Relaxed point defects in In2Ge2O7 (Fd-3m)

Each is one defect in a periodic cell, named by the atoms that it adds and removes. Nearby atoms may have rearranged, and its site needn't be the most stable one. Unless it was free, the lattice is the bulk crystal's, which may come from another functional.

In in place of one O atom (Ge16In17O55, charge +1), loosely relaxed in r2SCAN+rVV10:
88
Lattice="0 9.7159 0 -9.7159 0 0 0 0 9.7159" pbc="T T T"
In -9.055 2.393 0.015
Ge -2.378 2.418 0.007
In -2.471 7.28 0.019
Ge -7.261 7.35 0.026
In -6.605 2.313 0.118
In -9.643 9.401 0.363
O -1.032 3.604 0.648
O -6.03 8.541 0.806
O -8.378 4.419 0.946
O -6.451 6.12 1.226
O -3.556 8.879 1.217
O -5.336 1.173 1.253
O -1.58 1.167 1.252
O -3.46 3.175 1.307
O -3.638 6.052 1.253
O -0.863 6.06 1.261
O -8.464 7.846 1.371
O -5.878 3.704 1.641
O -1.189 8.417 1.806
Ge -7.288 4.827 2.355
In -2.42 4.807 2.44
Ge -4.733 2.429 2.493
In -4.892 7.262 2.457
In -7.409 9.663 2.481
Ge -2.417 9.658 2.48
Ge -0.023 7.147 2.556
In -9.645 2.069 2.734
O -3.552 1.209 3.263
O -7.974 3.365 3.315
O -8.59 5.868 3.26
O -6.025 1.617 3.601
O -1.192 3.536 3.6
O -6.149 5.574 3.645
O -1.184 0.615 3.714
O -4.061 3.631 3.714
O -1.3 6.43 3.703
O -6.118 8.466 3.675
O -3.245 8.474 3.667
O -8.984 8.316 3.822
O -3.728 6.063 4.102
O -8.463 1.054 4.291
Ge -7.261 2.398 4.788
In -2.472 2.409 4.862
Ge -4.925 4.859 4.861
In -0.119 4.883 4.86
In -7.304 7.236 4.906
Ge -2.53 7.251 4.892
In -4.891 9.685 4.879
Ge -0.023 9.585 4.988
O -6.163 3.655 5.586
O -1.3 8.441 5.711
O -8.634 3.274 5.764
O -6.451 1.198 6.02
O -3.638 1.173 6.091
O -0.864 1.169 6.07
O -3.76 4.09 6.117
O -1.763 6.045 6.1
O -8.579 6.065 6.079
O -5.704 6.073 6.07
O -3.728 8.043 6.078
O -8.588 8.882 6.266
O -1.355 3.624 6.421
O -6.15 8.495 6.568
Ge -0.025 2.496 7.032
In -4.874 2.457 7.167
Ge -7.29 0.069 7.313
Ge -2.524 4.841 7.302
In -7.324 4.876 7.268
Ge -4.924 7.283 7.283
In -0.113 7.286 7.264
In -2.415 9.708 7.338
O -8.384 1.476 7.712
O -3.757 6.029 8.051
O -9.096 3.935 8.203
O -5.886 0.783 8.44
O -5.971 3.735 8.406
O -1.043 1.778 8.525
O -3.195 3.611 8.537
O -1.353 5.719 8.521
O -6.161 6.555 8.486
O -4.061 8.432 8.509
O -1.191 8.541 8.608
O -7.982 8.818 8.769
O -8.631 6.369 8.869
O -3.468 1.124 8.966
Ge -0.023 5.1 9.647
In -4.867 4.973 9.681
Ge -4.737 9.649 9.711

In in place of one O atom (Ge16In17O55, charge +3), loosely relaxed in r2SCAN+rVV10:
88
Lattice="0 9.7159 0 -9.7159 0 0 0 0 9.7159" pbc="T T T"
Ge -7.232 7.208 0.022
O -1.276 3.714 0.727
O -5.778 8.249 0.687
O -1.597 1.287 1.143
O -3.728 3.275 1.125
O -3.461 9.088 1.056
O -8.524 1.208 1.22
O -8.558 4.055 1.195
O -6.488 5.86 1.184
O -3.611 6.097 1.163
O -0.757 6.109 1.158
O -8.291 7.881 1.406
O -1.016 8.568 1.613
O -6.204 3.361 1.695
In -5.156 0.176 2.25
In -0.041 2.508 2.336
Ge -2.217 0.041 2.387
Ge -7.35 4.717 2.44
In -2.359 4.937 2.378
Ge -9.705 7.199 2.439
Ge -4.752 2.69 2.541
In -5.004 6.95 2.473
In -7.766 9.555 2.591
O -3.464 1.368 3.057
O -8.567 5.929 3.242
O -3.177 8.622 3.517
O -1.019 0.815 3.578
O -8.08 3.468 3.625
O -1.217 3.674 3.612
O -3.969 3.825 3.638
O -6.135 5.492 3.641
O -1.31 6.54 3.561
O -6.057 8.456 3.687
O -9.018 8.347 3.796
O -5.782 1.74 3.894
O -3.747 6.186 4.072
O -8.293 1.021 4.264
Ge -2.479 7.364 4.778
Ge -7.234 2.406 4.935
In -2.376 2.454 4.852
In -0.018 4.835 4.876
Ge -4.861 4.905 4.896
In -7.329 7.234 4.905
Ge -9.707 9.705 4.945
In -5.009 9.671 5.194
O -1.313 8.583 5.603
O -6.061 3.678 5.67
O -3.613 1.264 6.049
O -0.76 1.268 6.036
O -5.691 6.121 6.022
O -1.685 6.139 6.003
O -3.751 8.071 5.951
O -8.479 3.187 6.084
O -3.636 4.142 6.054
O -8.535 6.039 6.104
O -8.568 8.9 6.214
O -6.49 1.245 6.284
O -1.201 3.691 6.47
O -6.137 8.502 6.653
In -2.358 0.049 7.208
In -4.798 2.554 7.25
Ge -2.403 4.918 7.227
Ge -4.862 7.249 7.237
Ge -0.018 2.467 7.264
In -7.31 4.835 7.308
In -0.015 7.269 7.31
Ge -7.352 9.702 7.426
O -3.634 6.094 8.002
O -8.559 1.231 8.088
O -3.967 8.509 8.312
O -1.277 1.701 8.431
O -3.175 3.698 8.449
O -6.084 3.626 8.519
O -8.978 3.651 8.492
O -1.199 5.675 8.451
O -6.06 6.472 8.465
O -1.215 8.531 8.47
O -8.08 8.517 8.676
O -6.205 0.731 8.782
O -3.732 1.307 8.872
O -8.477 6.058 8.957
Ge -4.75 9.602 9.452
In -0.041 0.091 9.637
In -4.795 4.896 9.59
In -7.392 2.466 9.676
Ge -2.456 2.479 9.665
Ge -0.016 4.879 9.676
In -2.375 7.292 9.691

In in place of one O atom (Ge16In17O55, charge +5), loosely relaxed in r2SCAN+rVV10:
88
Lattice="0 9.7159 0 -9.7159 0 0 0 0 9.7159" pbc="T T T"
Ge -7.322 7.207 0.043
O -1.273 3.745 0.71
O -5.865 8.786 1
O -3.353 9.178 0.98
O -1.476 1.326 1.094
O -3.704 3.292 1.116
O -8.542 4.069 1.149
O -0.75 6.131 1.145
O -8.414 1.191 1.231
O -6.512 5.899 1.22
O -3.641 6.145 1.185
O -8.225 7.833 1.489
O -6.155 3.401 1.626
O -0.915 8.574 1.58
Ge -2.027 0.081 2.329
In -9.711 2.517 2.305
In -2.354 4.93 2.342
Ge -7.378 4.682 2.442
Ge -4.734 2.679 2.495
In -5.105 6.787 2.529
Ge -9.69 7.182 2.46
In -4.684 9.55 2.583
In -7.625 9.553 2.584
O -3.355 1.426 2.948
O -8.619 5.852 3.252
O -5.851 1.421 3.399
O -8.056 3.357 3.547
O -3.02 8.636 3.473
O -0.925 0.834 3.559
O -1.226 3.659 3.58
O -4.011 3.799 3.642
O -1.336 6.532 3.559
O -6.221 5.439 3.725
O -8.988 8.321 3.816
O -6.063 8.381 3.751
O -3.805 6.185 4.103
O -8.235 0.936 4.299
In -2.384 2.455 4.839
Ge -2.502 7.351 4.783
Ge -7.33 2.38 4.936
Ge -4.889 4.859 4.926
In -0.12 4.878 4.865
In -7.38 7.2 4.937
Ge -9.698 9.679 4.949
In -5.122 9.635 5.345
O -5.992 3.481 5.525
O -1.345 8.583 5.597
O -3.819 8.047 5.926
O -3.655 1.252 6.013
O -0.765 1.279 6.001
O -1.732 6.143 6.002
O -8.501 3.224 6.058
O -3.655 4.133 6.066
O -8.605 6.033 6.104
O -6.533 1.214 6.242
O -5.757 5.991 6.163
O -8.634 8.891 6.286
O -1.229 3.706 6.45
O -6.235 8.422 6.686
In -2.36 0.075 7.196
Ge -0.052 2.484 7.237
Ge -2.43 4.924 7.234
In -4.798 2.558 7.261
In -7.397 4.823 7.293
Ge -4.886 7.242 7.276
In -0.116 7.276 7.259
Ge -7.393 9.7 7.454
O -3.632 6.125 8.019
O -8.566 1.27 8.069
O -4.017 8.569 8.295
O -1.311 1.716 8.385
O -1.21 5.696 8.438
O -9.01 3.669 8.464
O -6.102 3.696 8.466
O -3.186 3.726 8.455
O -1.228 8.562 8.471
O -6.17 0.809 8.717
O -5.956 6.659 8.684
O -8.064 8.59 8.78
O -3.755 1.375 8.919
O -8.47 6.067 8.91
Ge -4.747 9.667 9.461
In -0.003 0.123 9.616
In -7.405 2.502 9.635
Ge -2.431 2.511 9.649
In -4.791 4.907 9.591
Ge -0.03 4.902 9.654
In -2.372 7.31 9.691

In in place of one O atom (Ge16In17O55, charge -1), loosely relaxed in r2SCAN+rVV10:
88
Lattice="0 9.7159 0 -9.7159 0 0 0 0 9.7159" pbc="T T T"
Ge -2.385 2.363 0.018
In -4.846 4.882 0.03
Ge -7.352 7.332 0.021
In -2.427 7.284 0.044
O -0.998 3.416 0.718
O -6.336 8.743 0.713
O -1.947 1.034 1.204
O -5.416 1.326 1.201
O -8.394 4.356 1.195
O -8.695 7.752 1.19
O -3.484 3.246 1.289
O -0.87 5.863 1.296
O -3.639 6.068 1.286
O -6.454 6.256 1.305
O -3.877 8.855 1.319
O -5.887 3.841 1.72
In -9.651 0.07 1.843
O -1.48 8.245 1.838
In -9.286 2.698 2.308
In -7.035 0.387 2.357
Ge -4.767 2.542 2.448
In -2.429 4.808 2.487
Ge -7.175 4.968 2.45
Ge -0.076 7.057 2.477
In -4.872 7.261 2.532
Ge -2.661 9.642 2.479
O -3.688 1.225 3.297
O -8.489 6.039 3.302
O -1.264 0.599 3.603
O -6.036 1.809 3.616
O -1.097 3.572 3.588
O -7.91 3.691 3.618
O -9.117 8.453 3.597
O -6.127 8.601 3.609
O -4.003 3.675 3.729
O -6.045 5.709 3.739
O -1.239 6.388 3.761
O -3.317 8.484 3.775
O -3.649 6.081 4.191
O -8.48 1.217 4.264
In -2.368 2.372 4.799
In -7.332 7.335 4.814
Ge -7.26 2.459 4.883
In -0.004 4.85 4.889
In -4.856 9.709 4.902
Ge -0.012 9.698 4.888
Ge -4.843 4.873 4.954
Ge -2.44 7.27 4.954
O -6.068 3.653 5.668
O -1.21 8.488 5.668
O -6.395 1.193 5.976
O -0.832 1.25 5.979
O -8.528 3.312 5.975
O -8.451 8.879 5.972
O -3.62 1.23 6.076
O -8.49 6.085 6.072
O -3.676 4.095 6.17
O -5.625 6.049 6.17
O -1.679 6.093 6.177
O -3.607 8.037 6.191
O -1.259 3.688 6.44
O -6.011 8.467 6.452
Ge -0.034 2.511 7.143
Ge -7.199 9.687 7.141
In -4.826 2.442 7.323
In -7.277 4.886 7.321
Ge -2.452 4.851 7.345
In -0.022 7.225 7.3
In -2.491 9.694 7.312
Ge -4.859 7.265 7.353
O -8.456 1.258 7.568
O -3.656 6.057 8.138
O -1.262 1.696 8.347
O -8.014 8.45 8.336
O -6.038 0.753 8.392
O -8.977 3.681 8.388
O -6.051 3.666 8.521
O -1.255 8.459 8.453
O -3.157 3.634 8.577
O -1.243 5.601 8.564
O -6.075 6.558 8.587
O -4.12 8.471 8.584
O -3.647 1.199 8.918
O -8.51 6.072 8.898
In -9.461 0.238 9.094
Ge -4.908 0.016 9.698
In -7.37 2.352 9.691
Ge -9.701 4.827 9.684

In in place of one O atom (Ge16In17O55, charge -3), loosely relaxed in r2SCAN+rVV10:
88
Lattice="0 9.7159 0 -9.7159 0 0 0 0 9.7159" pbc="T T T"
Ge -2.442 2.42 0.008
In -4.88 4.836 0.012
Ge -7.296 7.274 0.008
In -7.406 2.31 0.12
In -2.38 7.336 0.055
O -1.237 3.695 0.679
O -6.021 8.479 0.679
O -5.255 1.239 1.189
O -2 1.184 1.244
O -3.613 3.297 1.234
O -8.477 4.46 1.189
O -0.875 6.039 1.217
O -6.419 6.103 1.234
O -3.64 6.075 1.205
O -8.532 7.716 1.244
O -3.677 8.841 1.217
O -6.021 3.695 1.719
O -1.31 8.406 1.831
In -9.405 0.311 2.117
In -6.873 0.223 2.205
In -9.494 2.842 2.205
In -2.458 4.852 2.434
In -4.863 7.258 2.434
Ge -4.793 2.497 2.457
Ge -7.219 4.922 2.457
Ge -0.034 7.153 2.462
Ge -2.563 9.682 2.462
O -3.676 1.212 3.303
O -8.504 6.04 3.303
O -1.218 3.678 3.646
O -6.038 8.498 3.646
O -1.308 0.598 3.736
O -6.021 1.749 3.664
O -7.967 3.695 3.664
O -4.046 3.667 3.681
O -6.048 5.67 3.681
O -1.252 6.433 3.682
O -9.118 8.408 3.736
O -3.283 8.464 3.682
O -3.657 6.058 4.123
O -8.532 1.184 4.424
In -2.38 2.372 4.808
In -7.344 7.335 4.808
Ge -7.295 2.421 4.87
Ge -4.863 4.853 4.899
In -0.007 4.852 4.888
Ge -2.453 7.263 4.882
In -4.864 9.708 4.888
Ge -0.033 9.683 4.991
O -6.081 3.635 5.651
O -1.252 8.464 5.711
O -6.419 1.194 6.042
O -8.521 3.297 6.042
O -3.64 1.223 6.069
O -0.873 1.212 6.104
O -3.67 4.076 6.099
O -5.639 6.046 6.098
O -8.493 6.076 6.069
O -1.694 6.059 6.087
O -3.657 8.022 6.087
O -8.504 8.843 6.104
O -1.253 3.667 6.476
O -6.049 8.464 6.476
Ge -0.028 2.497 7.223
Ge -7.219 9.688 7.223
In -4.878 2.417 7.307
In -7.299 4.838 7.307
Ge -2.471 4.853 7.291
Ge -4.863 7.245 7.291
In -0.006 7.258 7.292
In -2.458 9.71 7.292
O -8.477 1.239 7.69
O -3.671 6.045 8.068
O -1.236 1.748 8.45
O -9.006 3.695 8.45
O -7.968 8.48 8.45
O -6.021 0.71 8.45
O -6.102 3.614 8.53
O -3.223 3.635 8.508
O -1.254 5.669 8.477
O -6.081 6.493 8.508
O -4.046 8.462 8.477
O -1.219 8.497 8.465
O -3.613 1.194 8.847
O -8.522 6.103 8.847
In -9.496 0.22 9.303
Ge -0.029 4.922 9.647
Ge -4.794 9.687 9.647

In in place of one O atom (Ge16In17O55, charge +2, atomic moments summing to 0.8 μB), loosely relaxed in r2SCAN+rVV10:
88
Lattice="0 9.7159 0 -9.7159 0 0 0 0 9.7159" pbc="T T T"
Ge -7.261 7.355 0.031
Ge -4.734 9.646 -0.001
In -6.61 2.318 0.113
In -9.123 2.351 0.065
In -9.68 9.374 0.305
O -1.065 3.62 0.647
O -6.022 8.535 0.821
O -8.374 4.326 0.936
O -1.562 1.177 1.243
O -3.64 6.046 1.245
O -6.481 6.11 1.223
O -3.545 8.882 1.212
O -5.376 1.15 1.276
O -3.481 3.17 1.302
O -0.83 6.076 1.251
O -8.434 7.951 1.398
O -5.899 3.681 1.634
O -1.175 8.432 1.797
Ge -7.291 4.817 2.355
In -2.419 4.819 2.437
Ge -4.73 2.425 2.496
In -4.876 7.241 2.47
In -7.288 9.669 2.473
Ge -2.412 9.661 2.478
Ge -0.012 7.168 2.556
In -9.681 2.122 2.764
O -8.59 5.865 3.231
O -3.541 1.214 3.26
O -7.977 3.37 3.328
O -6.017 1.604 3.608
O -1.213 3.564 3.619
O -6.147 5.571 3.638
O -1.171 0.623 3.702
O -4.071 3.635 3.708
O -1.293 6.442 3.693
O -6.088 8.453 3.689
O -3.235 8.477 3.663
O -8.961 8.309 3.829
O -3.722 6.064 4.098
O -8.432 1.027 4.188
Ge -7.26 2.393 4.784
In -2.484 2.431 4.878
Ge -4.925 4.86 4.857
In -0.119 4.892 4.863
In -7.296 7.235 4.91
Ge -2.521 7.256 4.886
In -4.874 9.673 4.899
Ge -0.012 9.585 4.969
O -6.163 3.653 5.587
O -1.293 8.45 5.699
O -8.636 3.241 5.764
O -6.481 1.203 6.031
O -3.641 1.182 6.096
O -0.831 1.177 6.057
O -3.755 4.092 6.111
O -1.757 6.049 6.094
O -8.574 6.061 6.08
O -5.704 6.074 6.069
O -3.722 8.046 6.077
O -8.588 8.909 6.27
O -1.344 3.63 6.434
O -6.147 8.503 6.571
Ge -0.02 2.497 7.05
In -4.877 2.467 7.169
Ge -7.292 0.07 7.323
Ge -2.521 4.844 7.299
In -7.319 4.879 7.264
Ge -4.924 7.286 7.282
In -0.119 7.279 7.25
In -2.417 9.707 7.323
O -8.38 1.485 7.808
O -3.753 6.035 8.05
O -9.078 3.906 8.233
O -6 3.723 8.419
O -5.905 0.792 8.463
O -1.072 1.777 8.513
O -3.22 3.615 8.53
O -1.343 5.706 8.514
O -6.162 6.554 8.488
O -4.071 8.436 8.506
O -1.214 8.522 8.576
O -7.982 8.808 8.767
O -8.634 6.37 8.9
O -3.486 1.127 8.97
Ge -0.019 5.086 9.645
Ge -2.406 2.426 9.714
In -4.873 4.973 9.673
In -2.483 7.264 9.712

In in place of one O atom (Ge16In17O55, charge +4, atomic moments summing to 0.7 μB), loosely relaxed in r2SCAN+rVV10:
88
Lattice="0 9.7159 0 -9.7159 0 0 0 0 9.7159" pbc="T T T"
Ge -7.252 7.225 0.054
O -1.264 3.733 0.704
O -5.816 8.426 0.843
O -3.379 9.146 0.987
O -1.52 1.311 1.109
O -3.706 3.298 1.109
O -0.757 6.119 1.142
O -8.435 1.176 1.247
O -8.546 4.049 1.163
O -6.499 5.857 1.202
O -3.627 6.127 1.165
O -8.257 7.833 1.474
O -0.959 8.572 1.6
O -6.185 3.352 1.663
In -0.013 2.507 2.315
In -2.361 4.927 2.343
Ge -2.108 0.067 2.353
Ge -7.373 4.684 2.443
Ge -4.735 2.675 2.5
In -5.078 6.851 2.488
Ge -9.71 7.178 2.455
In -4.869 9.695 2.453
In -7.712 9.521 2.613
O -3.373 1.434 2.998
O -8.628 5.856 3.244
O -1.366 6.555 3.536
O -3.163 8.663 3.465
O -0.951 0.817 3.556
O -8.067 3.383 3.575
O -1.223 3.669 3.586
O -4.01 3.83 3.618
O -5.807 1.59 3.735
O -6.209 5.473 3.696
O -6.084 8.429 3.714
O -9.013 8.303 3.833
O -3.806 6.204 4.084
O -8.249 0.944 4.306
In -2.38 2.467 4.846
Ge -2.516 7.371 4.768
Ge -7.253 2.37 4.916
In -0.066 4.847 4.872
Ge -4.881 4.884 4.905
In -7.353 7.21 4.936
Ge -9.71 9.686 4.955
In -5.086 9.664 5.296
O -6.024 3.58 5.603
O -1.369 8.607 5.578
O -3.811 8.063 5.927
O -3.632 1.268 6.028
O -0.763 1.283 6.011
O -3.632 4.149 6.042
O -1.706 6.157 5.987
O -8.477 3.192 6.055
O -8.569 6.028 6.111
O -5.726 6.045 6.106
O -6.506 1.231 6.293
O -8.633 8.896 6.281
O -1.205 3.709 6.453
O -6.215 8.45 6.667
In -2.36 0.077 7.206
Ge -0.023 2.482 7.24
In -4.784 2.57 7.25
Ge -2.408 4.936 7.217
In -7.341 4.826 7.298
Ge -4.878 7.251 7.26
In -0.06 7.268 7.298
Ge -7.381 9.7 7.457
O -3.616 6.13 8.004
O -8.563 1.257 8.09
O -4.015 8.563 8.291
O -1.288 1.719 8.397
O -3.172 3.727 8.438
O -1.192 5.69 8.433
O -8.98 3.671 8.463
O -6.084 3.662 8.491
O -1.224 8.555 8.467
O -6.005 6.557 8.575
O -6.2 0.764 8.791
O -8.074 8.56 8.753
O -3.738 1.355 8.88
O -8.46 6.076 8.944
Ge -4.744 9.653 9.471
In -0.016 0.11 9.631
Ge -2.435 2.506 9.643
In -4.783 4.906 9.579
In -7.39 2.483 9.658
Ge -0.01 4.897 9.657
In -2.372 7.301 9.682

In in place of one O atom (Ge16In17O55, charge -2, atomic moments summing to 0.8 μB), loosely relaxed in r2SCAN+rVV10:
88
Lattice="0 9.7159 0 -9.7159 0 0 0 0 9.7159" pbc="T T T"
In -7.379 2.337 0.048
Ge -2.413 2.398 0.016
In -4.864 4.854 0.023
Ge -7.318 7.303 0.017
In -2.398 7.317 0.05
O -1.137 3.586 0.708
O -6.126 8.575 0.71
O -5.319 1.272 1.192
O -8.444 4.391 1.19
O -0.866 5.973 1.246
O -3.64 6.076 1.24
O -3.739 8.851 1.244
O -1.954 1.144 1.253
O -3.559 3.279 1.256
O -6.439 6.154 1.255
O -8.572 7.759 1.256
O -5.962 3.752 1.714
O -1.38 8.333 1.839
In -9.519 0.182 1.988
In -6.932 0.312 2.274
In -9.41 2.777 2.271
Ge -4.779 2.515 2.453
In -2.444 4.835 2.455
Ge -7.202 4.933 2.452
Ge -0.051 7.107 2.473
In -4.882 7.273 2.452
Ge -2.603 9.665 2.471
O -3.683 1.215 3.301
O -8.504 6.025 3.302
O -6.031 1.768 3.638
O -1.168 3.632 3.624
O -7.947 3.676 3.632
O -6.081 8.547 3.626
O -1.287 0.597 3.681
O -4.027 3.668 3.702
O -6.051 5.687 3.701
O -1.25 6.409 3.715
O -9.118 8.42 3.687
O -3.304 8.469 3.715
O -3.656 6.064 4.148
O -8.516 1.198 4.362
In -2.379 2.373 4.808
In -7.343 7.337 4.808
Ge -7.285 2.43 4.876
Ge -4.856 4.861 4.918
In -0.017 4.858 4.897
Ge -2.454 7.264 4.909
In -4.857 9.7 4.898
Ge -0.024 9.691 4.951
O -6.078 3.64 5.65
O -1.243 8.476 5.687
O -6.407 1.19 6.013
O -8.527 3.309 6.009
O -3.635 1.227 6.072
O -0.861 1.225 6.058
O -3.674 4.082 6.127
O -5.636 6.043 6.126
O -8.492 6.082 6.072
O -1.69 6.075 6.126
O -3.643 8.027 6.125
O -8.493 8.856 6.062
O -1.258 3.678 6.459
O -6.04 8.46 6.462
Ge -0.03 2.507 7.186
Ge -7.211 9.687 7.19
In -4.855 2.431 7.311
In -7.286 4.862 7.31
Ge -2.467 4.853 7.315
In -0.016 7.247 7.292
Ge -4.866 7.251 7.315
In -2.471 9.7 7.29
O -8.463 1.255 7.639
O -3.668 6.05 8.099
O -6.023 0.729 8.425
O -1.241 1.736 8.41
O -8.988 3.695 8.421
O -7.982 8.478 8.415
O -6.077 3.641 8.521
O -3.196 3.633 8.538
O -1.252 5.638 8.514
O -6.085 6.521 8.538
O -4.079 8.465 8.513
O -1.236 8.481 8.455
O -3.613 1.19 8.881
O -8.527 6.104 8.882
In -9.488 0.236 9.204
Ge -0.011 4.881 9.662
Ge -4.833 9.705 9.663

In in place of one Ge atom (Ge15In17O56, charge -1), loosely relaxed in r2SCAN+rVV10:
88
Lattice="0 9.7159 0 -9.7159 0 0 0 0 9.7159" pbc="T T T"
In 0 0 -0.001
In -7.274 2.443 0.026
Ge -2.425 2.423 0
Ge -4.857 9.713 0.001
O -1.206 3.64 0.783
O -6.075 8.508 0.784
O -8.499 1.216 1.215
O -5.64 1.218 1.222
O -1.65 1.212 1.212
O -3.671 3.163 1.156
O -8.497 4.075 1.218
O -6.553 6.043 1.151
O -3.646 6.07 1.168
O -0.785 6.074 1.206
O -8.504 8.066 1.21
O -3.639 8.93 1.207
O -6.043 3.67 1.71
O -1.212 8.504 1.65
In -7.273 0.028 2.441
Ge -2.423 0 2.424
In -9.688 2.441 2.44
Ge -4.822 2.424 2.426
Ge -7.291 4.892 2.422
In -2.422 4.855 2.417
In -4.858 7.296 2.419
Ge 0 7.292 2.423
O -3.67 1.155 3.165
O -8.557 6.047 3.162
O -1.203 0.784 3.64
O -3.898 3.563 3.563
O -1.171 3.645 3.645
O -6.151 5.818 3.558
O -8.93 8.511 3.638
O -6.07 8.546 3.645
O -6.042 1.711 3.676
O -8.007 3.674 3.671
O -1.152 6.552 3.673
O -3.162 8.561 3.672
O -3.56 6.153 3.894
O -8.493 1.221 4.073
Ge -2.422 7.291 4.822
Ge -9.712 0.001 4.857
Ge -7.291 2.427 4.893
In -2.422 2.418 4.857
In -4.857 4.861 4.859
In -0.002 4.857 4.859
In -7.299 7.295 4.851
In -4.858 9.714 4.858
O -1.217 8.495 5.641
O -6.156 3.569 5.818
O -6.552 1.162 6.049
O -8.564 3.165 6.042
O -1.712 6.041 6.042
O -3.671 8.004 6.042
O -3.646 1.169 6.071
O -0.784 1.205 6.075
O -8.548 6.071 6.069
O -5.823 6.159 6.148
O -8.506 8.932 6.073
O -3.564 3.894 6.153
O -1.157 3.671 6.553
O -6.04 8.568 6.554
Ge -7.291 0.002 7.292
In -4.863 2.419 7.294
Ge -0.001 2.424 7.291
Ge -2.427 4.821 7.291
In -7.296 4.859 7.295
Ge -4.894 7.293 7.289
In -0.028 7.276 7.274
In -2.441 9.689 7.274
O -3.678 6.04 8.001
O -8.505 1.212 8.065
O -6.077 0.784 8.514
O -1.213 1.65 8.504
O -8.933 3.641 8.508
O -6.071 3.646 8.544
O -1.224 5.643 8.496
O -8.066 8.504 8.502
O -4.072 8.493 8.496
O -1.216 8.5 8.499
O -3.165 3.671 8.562
O -6.047 6.553 8.557
O -3.641 1.205 8.932
O -8.513 6.077 8.929
In -4.859 4.858 9.712
Ge -0.002 4.858 9.713
Ge -7.293 7.292 9.714
In -2.44 7.275 9.688
